Crystal record: MgSnBi2 (I-42d)

MgSnBi2 was modelled from MgSnSb2 (I-42d; itself a constructed crystal) by replacing Sb by Bi.

Method
Structure relaxed by r2SCAN in the program VASP. Relaxed separately: PBEsol (VASP), the machine-learned potential PET-OMAD-S and LDA (GPAW).

Computing times, on virtual CPUs of a shared Intel Xeon server
Method | k-points | One run
r2SCAN (VASP) | 5×5×5 | not given
PBEsol (VASP) | 5×5×5 | not given
LDA (GPAW) | 5×5×5 | 3.3 min on 6 CPUs
r2SCAN+D3(BJ) (VASP) | 5×5×5 | not given
HSE06 (VASP) | 3×3×3 | not given
PET-OMAD-S | n/a | under 1 s on 1 CPU
One run is the wall time to compute the 8-atom cell from scratch, at fixed geometry with those k-points, plus any analysis of its bands, orbitals and charges, which differs between methods.

Structure
data_MgSnBi2
_symmetry_space_group_name_H-M 'I-42d'
_symmetry_Int_Tables_number 122
_cell_length_a 6.726
_cell_length_b 6.726
_cell_length_c 13.296
_cell_angle_alpha 90
_cell_angle_beta 90
_cell_angle_gamma 90
loop_
_atom_site_label
_atom_site_fract_x
_atom_site_fract_y
_atom_site_fract_z
Mg1 0 0 0
Sn1 0 0 0.5
Bi1 0.25 0.255 0.375

Properties
Property | r2SCAN | PBEsol | PET-OMAD-S | LDA
Formation energy (eV/atom) | −0.058 | 0.027 | 0.028 | 0.008
Volume per atom (Å³) | 37.59 | 37.21 | 37.29 | 35.97
Bulk modulus (GPa) | n/a | 34 | 34 | n/a
Shear modulus (GPa) | n/a | 11 | 12 | n/a
Debye temperature from elasticity (K) | n/a | 131 | 141 | n/a
Highest TO phonon at Γ (cm⁻¹) | n/a | 230 | 232 | n/a

It has no band gap in r2SCAN.

Stability
At 0 K, PBEsol finds no imaginary vibration at the zone centre.